Relaxed structures from a DFT study of F on O's site in amorphous InGaZnO4

They can include metastable forms and reference structures, such as a clean host or a free molecule. Learned potentials proposed many of the starting structures, and made any amorphous part.

A periodic cell (FGa24In24O95Zn24, charge +1), relaxed in r2SCAN:
168
Lattice="12.9342 0 0 0 12.9342 0 0 0 12.9342" pbc="T T T"
O 1.083 1.394 0.044
O 0.425 11.241 0.104
O 11.556 8.481 0.152
O 12.081 3.294 0.282
O 1.999 4.412 0.274
In 7.76 8.691 0.26
In 10.207 11.802 0.281
O 5.354 11.298 0.414
In 10.189 4.01 0.653
Zn 3.846 3.776 0.887
F 11.091 6.045 0.892
O 0.982 6.989 0.929
O 8.819 2.437 0.952
O 8.403 5.116 1.01
Zn 7.141 3.592 1.142
O 2.706 9.56 1.074
Zn 7.105 11.432 1.252
O 11.004 0.336 1.465
Ga 1.572 10.958 1.549
Zn 2.199 1.317 1.613
Zn 12.165 1.922 1.641
O 4.651 7.505 1.568
In 4.661 9.842 1.744
O 9.088 8.012 1.813
Ga 10.759 8.832 1.799
O 2.749 12.382 1.792
In 2.562 7.642 1.996
O 6.713 9.524 1.959
Zn 12.645 6.388 2.211
O 10.442 10.596 2.19
O 7.934 12.754 2.215
Ga 8.714 6.282 2.332
O 5.663 3.955 2.368
O 3.084 2.81 2.548
In 9.391 1.305 2.7
O 10.731 3.012 2.709
O 0.47 0.977 2.799
Zn 11.986 12.26 2.891
In 5.223 5.912 2.99
O 0.424 10.875 2.98
O 5.223 0.524 3.087
O 11.791 7.952 3.074
O 3.074 5.921 3.23
Zn 4.936 2.437 3.327
O 0.035 4.906 3.305
O 7.168 6.608 3.341
Ga 3.716 12.437 3.351
In 1.921 4.149 3.639
Zn 7.339 8.671 3.559
O 2.28 8.686 3.745
O 4.187 10.672 3.673
O 9.701 5.781 3.8
Ga 6.894 12.919 3.804
O 10.432 12.885 4.114
O 7.807 1.547 4.213
In 11.279 4.203 4.327
In 0.325 9.236 4.298
In 9.637 10.903 4.331
O 7.457 11.225 4.445
Ga 0.971 1.055 4.538
O 2.76 0.388 4.695
O 8.985 8.838 4.668
In 10.641 7.494 4.886
O 0.998 2.818 5.003
Zn 7.865 5.587 4.99
Zn 2.323 6.753 5.05
Ga 3.293 9.643 5.08
O 5.412 5.939 5.204
O 6.17 8.849 5.171
O 11.458 9.769 5.166
O 5.065 2.771 5.309
O 0.48 7.313 5.286
O 12.809 0.101 5.652
O 2.739 4.785 5.695
Ga 6.194 10.838 5.799
O 5.936 12.852 5.754
O 10.977 2.797 5.876
Ga 4.554 4.474 5.948
O 11.083 5.63 5.944
O 3.474 7.987 5.974
O 1.629 10.118 6
In 7.108 2.04 6.104
O 8.005 3.986 6.05
In 10.77 0.638 6.159
In 4.139 0.919 6.248
Ga 5.219 7.599 6.157
Zn 7.918 8.581 6.327
O 4.408 10.558 6.33
O 9.976 11.506 6.447
O 8.043 6.688 6.595
Zn 0.998 11.922 6.633
In 1.455 3.428 6.923
Ga 9.605 3.52 6.889
In 12.646 6.502 7.014
Ga 11.111 9.959 7.011
O 10.831 8.026 7.075
O 8.958 1.706 7.153
O 7.249 10.15 7.268
O 2.742 12.559 7.444
O 3.273 2.442 7.566
O 5.293 4.602 7.644
Ga 1.258 9.391 7.729
Zn 9.697 6.566 7.829
O 5.838 1.645 7.9
O 12.736 10.67 7.864
Zn 8.663 11.346 7.864
O 0.653 1.816 8.011
O 0.583 4.912 7.992
O 5.662 7.676 7.966
Ga 3.711 11.072 7.968
In 6.88 5.952 8.288
O 0.731 7.778 8.266
O 9.799 4.651 8.362
O 10.987 0.484 8.508
Ga 4.799 3.059 8.493
Zn 2.203 1.002 8.743
O 10.204 10.275 8.725
O 2.661 9.838 8.819
O 5.213 11.36 8.916
Zn 6.087 0.124 9.039
Zn 9.164 1.23 9.055
In 6.114 9.396 9.104
O 7.995 12.618 9.117
O 8.412 7.257 9.198
Ga 12.31 1.588 9.282
In 11.618 11.61 9.565
Zn 0.394 4.468 9.833
O 11.806 3.196 9.963
Ga 10.124 3.997 10.095
O 6.962 5.093 10.15
Zn 0.16 7.542 10.064
In 9.555 8.799 10.08
O 0.04 0.091 10.255
O 8.994 2.597 10.342
O 4.541 3.21 10.254
O 11.209 7.54 10.326
O 7.751 9.86 10.264
O 2.954 0.715 10.427
O 1.522 3.16 10.785
O 4.896 9.518 10.89
O 0.762 9.145 10.984
In 2.817 9.208 10.992
Ga 3.16 2.391 11.132
O 0.469 5.934 11.102
Zn 7.875 6.443 11.097
In 7.905 11.741 11.063
O 5.943 12.709 11.139
Zn 5.909 4.106 11.362
O 11.08 10.741 11.441
O 10.159 5.085 11.596
O 2.947 11.221 11.631
Ga 4.773 11.28 11.577
In 1.491 12.694 11.729
O 9.282 0.118 11.792
O 9.124 7.705 11.928
Ga 10.802 6.862 12.007
O 3.146 7.237 11.954
Zn 8.495 1.857 12.055
O 6.473 7.431 12.191
Ga 12.514 9.794 12.201
Zn 5.453 1.186 12.366
O 6.679 2.624 12.393
Ga 1.709 6.069 12.422
Ga 0.781 3.172 12.484
Ga 4.842 6.839 12.679
O 3.819 2.033 12.832
O 4.923 5.028 12.796
O 8.388 10.673 12.882

A periodic cell (FGa24In24O95Zn24, charge +1), relaxed in HSE06:
168
Lattice="12.9342 0 0 0 12.9342 0 0 0 12.9342" pbc="T T T"
O 1.102 1.393 0.035
O 0.452 11.234 0.107
O 11.549 8.498 0.158
O 12.08 3.28 0.289
O 1.988 4.421 0.26
In 7.769 8.686 0.28
In 10.194 11.798 0.276
O 5.356 11.272 0.431
In 10.196 4.005 0.65
O 8.831 2.441 0.949
Zn 3.826 3.778 0.871
F 11.107 6.044 0.88
O 1.005 6.977 0.943
O 8.429 5.109 1.029
Zn 7.147 3.599 1.134
O 2.722 9.56 1.108
Zn 7.117 11.415 1.262
O 10.982 0.32 1.468
Zn 2.173 1.311 1.631
O 4.645 7.495 1.585
Ga 1.581 10.953 1.559
Zn 12.137 1.914 1.653
O 9.096 7.997 1.809
Ga 10.76 8.834 1.807
In 4.67 9.833 1.76
O 2.739 12.384 1.814
In 2.567 7.644 2.008
O 6.715 9.509 1.967
Zn 12.649 6.381 2.212
O 10.422 10.592 2.194
O 7.907 12.771 2.214
Ga 8.713 6.278 2.347
O 5.661 3.962 2.365
O 3.066 2.821 2.547
In 9.379 1.298 2.696
O 10.715 3.007 2.72
O 0.454 0.977 2.809
Zn 11.974 12.247 2.888
In 5.219 5.903 2.995
O 0.414 10.857 2.973
O 5.216 0.527 3.112
O 11.786 7.947 3.08
O 3.072 5.916 3.233
Zn 4.919 2.446 3.323
O 0.03 4.898 3.32
O 7.162 6.594 3.342
Ga 3.718 12.433 3.358
In 1.917 4.154 3.648
Zn 7.338 8.652 3.568
O 2.27 8.682 3.749
O 4.176 10.667 3.669
O 9.694 5.786 3.817
Ga 6.891 12.925 3.812
O 10.417 12.873 4.12
O 7.812 1.538 4.224
In 11.265 4.207 4.326
In 0.323 9.232 4.299
In 9.634 10.9 4.348
Ga 0.97 1.059 4.542
O 7.46 11.239 4.457
O 2.758 0.39 4.694
O 8.992 8.838 4.667
In 10.647 7.504 4.889
O 1.026 2.813 5.011
Zn 7.877 5.577 5.001
Zn 2.333 6.754 5.051
Ga 3.287 9.64 5.077
O 5.397 5.946 5.201
O 6.18 8.848 5.178
O 11.464 9.762 5.171
O 5.07 2.777 5.309
O 0.49 7.319 5.29
O 12.807 0.117 5.659
O 2.744 4.779 5.692
Ga 6.198 10.842 5.805
O 5.926 12.853 5.766
O 10.97 2.797 5.861
Ga 4.555 4.476 5.946
O 11.098 5.648 5.931
O 8.017 3.966 6.048
O 3.481 7.99 5.967
O 1.627 10.114 6
In 10.769 0.636 6.149
In 7.115 2.038 6.103
In 4.14 0.925 6.228
Ga 5.221 7.605 6.154
Zn 7.922 8.577 6.324
O 4.41 10.55 6.314
O 9.987 11.498 6.456
O 8.01 6.676 6.609
Zn 0.989 11.916 6.626
In 1.473 3.422 6.922
Ga 9.607 3.499 6.893
In 12.661 6.495 6.998
Ga 11.113 9.952 7.015
O 8.97 1.689 7.143
O 10.802 8.029 7.066
O 7.256 10.152 7.263
O 2.745 12.557 7.424
O 3.291 2.432 7.549
O 5.287 4.61 7.641
Ga 1.251 9.392 7.726
Zn 9.681 6.539 7.808
O 5.868 1.66 7.897
O 12.734 10.671 7.863
Ga 3.705 11.069 7.943
Zn 8.674 11.331 7.881
O 0.673 1.832 8.025
O 0.607 4.915 7.967
O 5.657 7.702 7.966
In 6.845 5.978 8.3
O 0.688 7.794 8.257
O 9.826 4.631 8.355
O 11.003 0.483 8.515
Ga 4.811 3.057 8.478
Zn 2.219 0.989 8.73
O 10.223 10.27 8.742
O 2.657 9.841 8.805
O 5.215 11.366 8.867
Zn 6.101 0.116 9.019
Zn 9.176 1.223 9.051
In 6.105 9.426 9.091
O 8.004 12.615 9.127
O 8.415 7.243 9.192
Ga 12.327 1.586 9.284
In 11.624 11.614 9.566
Zn 0.426 4.466 9.814
O 11.827 3.197 9.956
Ga 10.151 3.994 10.096
O 6.919 5.126 10.147
Zn 0.151 7.556 10.07
In 9.541 8.781 10.057
O 4.533 3.192 10.234
O 7.758 9.87 10.225
O 0.048 0.083 10.251
O 9.027 2.593 10.34
O 2.938 0.71 10.429
O 11.203 7.563 10.354
O 1.522 3.157 10.794
O 4.887 9.542 10.861
O 0.771 9.148 10.997
In 2.817 9.222 10.976
Ga 3.152 2.384 11.123
O 0.518 5.943 11.068
Zn 7.829 6.476 11.09
In 7.891 11.729 11.063
O 5.936 12.687 11.144
Zn 5.876 4.111 11.351
O 11.11 10.786 11.459
O 10.179 5.08 11.598
O 2.944 11.22 11.637
Ga 4.766 11.275 11.608
In 1.487 12.691 11.729
O 9.241 0.101 11.815
O 9.106 7.715 11.919
Ga 10.773 6.87 12.014
O 3.151 7.261 11.957
Zn 8.502 1.864 12.05
O 6.459 7.462 12.215
Ga 12.518 9.802 12.207
Zn 5.468 1.206 12.337
O 6.689 2.643 12.38
Ga 1.717 6.082 12.414
Ga 0.78 3.169 12.487
Ga 4.834 6.849 12.691
O 3.835 2.047 12.809
O 4.909 5.043 12.791
O 8.381 10.659 12.875

A periodic cell (FGa24In24O95Zn24, charge -1), relaxed in r2SCAN:
168
Lattice="12.9342 0 0 0 12.9342 0 0 0 12.9342" pbc="T T T"
O 1.153 1.463 0.043
O 0.416 11.459 0.028
O 12.023 3.193 0.222
In 10.272 11.719 0.313
O 1.928 4.484 0.368
In 7.852 8.65 0.358
O 5.363 11.177 0.389
In 10.194 3.992 0.735
Zn 3.829 3.808 0.914
O 2.702 9.634 0.941
O 8.789 2.423 0.99
O 8.416 5.111 1.042
Zn 7.126 3.618 1.135
F 11.183 5.851 1.166
Zn 7.075 11.372 1.277
O 0.12 9.306 1.355
O 10.979 0.3 1.517
Zn 12.14 1.887 1.621
O 4.443 7.503 1.56
Ga 1.371 10.886 1.563
Zn 2.156 1.279 1.667
In 2.068 7.771 1.705
Ga 11.072 8.751 1.71
In 4.611 9.714 1.717
O 2.68 12.343 1.744
O 9.251 7.986 1.81
O 6.702 9.468 1.986
Zn 12.785 6.348 2.236
O 10.519 10.502 2.178
O 7.892 12.721 2.226
O 5.627 3.971 2.341
Ga 8.755 6.299 2.348
O 3.093 2.771 2.544
In 9.363 1.267 2.714
O 10.721 2.976 2.734
O 0.452 1.068 2.83
In 5.145 5.962 2.951
Zn 11.984 12.286 2.965
O 5.189 0.487 3.116
O 3.048 5.853 3.245
O 11.805 7.807 3.166
Zn 4.944 2.418 3.3
O 0.089 4.848 3.335
O 7.136 6.617 3.28
O 0.575 11.159 3.263
Ga 3.66 12.386 3.278
Zn 7.337 8.646 3.587
O 2.227 8.677 3.605
O 4.182 10.636 3.623
In 1.972 4.093 3.704
Ga 6.866 12.888 3.823
O 9.623 5.723 3.871
O 10.397 12.865 4.15
O 7.782 1.526 4.221
In 0.289 9.275 4.207
In 11.293 4.186 4.327
In 9.657 10.847 4.314
O 7.465 11.206 4.463
Ga 0.966 1.022 4.564
O 2.747 0.337 4.677
O 8.978 8.808 4.684
Zn 2.297 6.81 4.84
In 10.61 7.447 4.921
Zn 7.825 5.584 4.987
Ga 3.262 9.641 4.989
O 1.045 2.774 5.07
O 5.452 5.921 5.195
O 6.203 8.83 5.2
O 11.451 9.775 5.161
O 5.07 2.746 5.294
O 0.54 7.416 5.369
O 12.79 0.119 5.709
O 2.754 4.762 5.752
O 3.469 7.981 5.84
Ga 6.208 10.8 5.813
O 5.952 12.836 5.783
O 10.954 2.803 5.895
Ga 4.563 4.46 5.925
O 11.172 5.605 5.925
O 1.637 10.103 5.965
In 7.112 2.022 6.123
O 7.972 3.984 6.093
Ga 5.193 7.589 6.123
In 10.75 0.626 6.197
In 4.129 0.882 6.202
O 4.403 10.539 6.274
Zn 7.947 8.547 6.366
O 9.965 11.479 6.471
O 8.118 6.659 6.608
Zn 0.994 11.877 6.603
Ga 9.596 3.559 6.91
In 1.497 3.433 6.976
In 12.692 6.492 7.017
Ga 11.118 9.959 7.017
O 10.803 8.037 7.072
O 8.971 1.719 7.181
O 7.276 10.13 7.282
O 2.747 12.52 7.435
O 3.308 2.383 7.565
O 5.31 4.566 7.618
Ga 1.256 9.327 7.657
O 5.894 1.634 7.927
O 5.616 7.635 7.926
O 12.756 10.637 7.861
Ga 3.726 11.02 7.93
Zn 8.684 11.324 7.922
O 0.684 1.822 8.043
O 0.61 4.919 8.046
Zn 9.736 6.684 8.073
In 6.891 5.926 8.204
O 0.682 7.778 8.333
O 9.76 4.699 8.403
O 11.003 0.441 8.54
Ga 4.823 3.029 8.48
Zn 2.225 0.953 8.734
O 2.667 9.77 8.745
O 10.251 10.288 8.775
O 5.236 11.313 8.866
Zn 6.1 0.069 9.012
Zn 9.196 1.205 9.07
In 6.176 9.329 9.09
O 8.22 7.472 9.163
O 8.012 12.617 9.152
Ga 12.32 1.568 9.28
In 11.701 11.544 9.663
O 11.81 3.199 9.921
Zn 0.355 4.544 9.893
O 11.019 7.331 10.042
Ga 10.126 3.973 10.108
O 6.935 5.146 10.107
Zn 0.005 7.613 10.116
O 4.544 3.257 10.229
In 9.549 8.883 10.165
O 0.082 0.092 10.253
O 7.75 9.944 10.276
O 2.956 0.801 10.439
O 9.005 2.572 10.358
O 1.532 3.298 10.838
O 4.894 9.461 10.82
In 2.793 9.21 10.906
Zn 7.625 6.632 11.013
O 0.731 9.146 11.033
Ga 3.147 2.48 11.127
In 7.905 11.783 11.133
O 5.931 12.695 11.14
O 0.355 6.01 11.227
Zn 5.902 4.154 11.352
O 2.982 11.238 11.441
O 11.123 10.589 11.522
O 10.218 5 11.648
Ga 4.797 11.209 11.562
O 9.341 0.101 11.847
Ga 10.724 6.769 11.849
In 1.556 12.73 11.753
O 3.095 7.233 11.861
O 9.037 7.656 11.851
Zn 8.533 1.848 12.088
Zn 5.452 1.248 12.262
O 6.407 7.508 12.298
O 6.711 2.665 12.351
Ga 0.773 3.215 12.531
Ga 1.66 6.139 12.509
Ga 12.631 9.704 12.453
Ga 4.757 6.881 12.714
O 3.863 2.12 12.795
O 4.876 5.062 12.765
O 11.463 8.146 12.848
O 8.406 10.653 12.917

A periodic cell (FGa24In24O95Zn24, charge -1), relaxed in HSE06:
168
Lattice="12.9342 0 0 0 12.9342 0 0 0 12.9342" pbc="T T T"
O 1.189 1.471 0.039
O 0.476 11.472 0.041
O 12.033 3.194 0.254
In 7.875 8.637 0.345
In 10.238 11.729 0.314
O 1.908 4.5 0.367
O 5.338 11.152 0.431
In 10.21 4.008 0.73
Zn 3.805 3.805 0.933
O 2.728 9.659 0.935
O 8.825 2.431 0.974
Zn 7.153 3.613 1.133
O 8.454 5.104 1.09
F 11.207 5.807 1.307
O 0.143 9.324 1.339
Zn 7.074 11.344 1.277
O 10.951 0.309 1.511
O 4.482 7.486 1.593
In 1.921 7.876 1.614
Ga 1.406 10.919 1.565
Zn 2.14 1.282 1.683
Zn 12.099 1.911 1.678
Ga 11.075 8.746 1.702
In 4.628 9.655 1.733
O 9.277 7.954 1.767
O 2.694 12.359 1.755
O 6.722 9.442 1.974
O 10.53 10.505 2.164
O 7.891 12.719 2.207
O 5.655 3.952 2.345
Ga 8.795 6.297 2.387
Zn 12.788 6.316 2.374
O 3.079 2.768 2.56
In 9.351 1.277 2.704
O 0.437 1.061 2.827
O 10.695 2.998 2.775
In 5.164 5.931 2.935
Zn 11.957 12.265 2.922
O 5.195 0.485 3.139
O 3.094 5.748 3.25
O 11.82 7.855 3.183
Zn 4.936 2.423 3.307
O 7.156 6.584 3.283
O 0.566 11.166 3.25
Ga 3.69 12.361 3.264
O 0.076 4.855 3.538
Zn 7.314 8.612 3.589
O 2.215 8.703 3.557
O 4.191 10.613 3.602
In 1.976 4.06 3.77
Ga 6.876 12.895 3.801
O 9.659 5.777 3.942
O 10.386 12.86 4.143
O 7.788 1.515 4.215
In 0.305 9.307 4.216
In 9.633 10.87 4.303
In 11.188 4.262 4.367
Ga 0.969 0.963 4.546
O 7.455 11.248 4.477
O 8.978 8.864 4.58
O 2.745 0.269 4.662
Zn 2.376 6.873 4.677
Zn 7.76 5.554 5
In 10.624 7.585 4.952
Ga 3.27 9.646 4.976
O 1.142 2.679 5.102
O 5.447 5.912 5.18
O 6.244 8.846 5.209
O 11.48 9.726 5.223
O 5.06 2.73 5.302
O 0.614 7.389 5.293
O 12.765 0.117 5.704
O 2.764 4.703 5.78
O 3.53 7.979 5.755
Ga 6.224 10.765 5.811
O 5.944 12.866 5.831
O 10.949 2.878 5.91
Ga 4.572 4.454 5.918
O 7.969 3.913 6.047
O 1.63 10.094 5.96
In 7.09 1.968 6.118
O 11.131 5.85 6.092
Ga 5.251 7.598 6.106
In 10.748 0.641 6.177
In 4.104 0.844 6.16
O 4.403 10.552 6.248
Zn 8.151 8.576 6.426
O 9.947 11.517 6.461
O 7.957 6.628 6.596
Zn 0.948 11.876 6.627
Ga 9.534 3.482 6.935
In 0.031 6.333 6.892
In 1.601 3.328 6.988
O 8.989 1.649 7.147
O 10.181 8.334 7.068
Ga 11.044 10.039 7.055
O 7.277 10.137 7.282
O 2.708 12.485 7.42
O 3.383 2.283 7.585
O 5.28 4.567 7.619
Ga 1.193 9.35 7.65
Zn 9.683 6.527 7.824
O 5.548 7.678 7.94
O 12.718 10.665 7.872
Ga 3.69 10.993 7.895
Zn 8.656 11.351 7.921
O 6.029 1.69 8.006
O 0.775 4.859 8.033
O 0.728 1.794 8.075
In 6.784 5.962 8.248
O 0.458 7.83 8.221
O 9.747 4.622 8.394
Ga 4.872 3.013 8.488
O 11.021 0.478 8.56
O 2.638 9.729 8.716
Zn 2.258 0.892 8.758
O 5.19 11.331 8.825
O 10.239 10.398 8.854
Zn 6.091 0.065 9.018
Zn 9.197 1.202 9.078
O 8.221 7.327 9.127
In 6.111 9.38 9.059
O 8.002 12.626 9.171
Ga 12.344 1.588 9.292
In 11.679 11.601 9.731
O 11.848 3.232 9.907
Zn 0.419 4.534 9.88
In 9.482 8.779 9.937
O 11.037 7.368 10.044
Ga 10.163 3.989 10.12
O 6.852 5.153 10.127
Zn 0.007 7.632 10.087
O 4.518 3.259 10.219
O 7.738 9.908 10.193
O 0.093 0.115 10.273
O 9.073 2.572 10.375
O 2.973 0.789 10.467
O 4.885 9.485 10.812
O 1.54 3.281 10.862
In 2.799 9.224 10.901
Zn 7.598 6.629 11.009
O 0.75 9.137 11.041
Ga 3.152 2.468 11.14
O 0.469 6.032 11.138
In 7.908 11.721 11.103
O 5.939 12.652 11.166
Zn 5.855 4.139 11.376
O 2.978 11.24 11.43
O 11.198 10.686 11.606
Ga 4.783 11.204 11.612
O 10.256 5.041 11.655
O 9.298 0.068 11.837
Ga 10.68 6.843 11.815
O 9.018 7.713 11.777
In 1.566 12.74 11.761
O 3.128 7.26 11.88
Zn 8.543 1.835 12.082
Zn 5.476 1.239 12.267
O 6.412 7.509 12.317
O 6.726 2.66 12.351
Ga 12.648 9.738 12.45
Ga 0.775 3.209 12.545
Ga 1.718 6.124 12.455
O 3.893 2.132 12.792
O 4.853 5.067 12.795
Ga 4.771 6.882 12.752
O 11.478 8.141 12.861
O 8.388 10.639 12.898
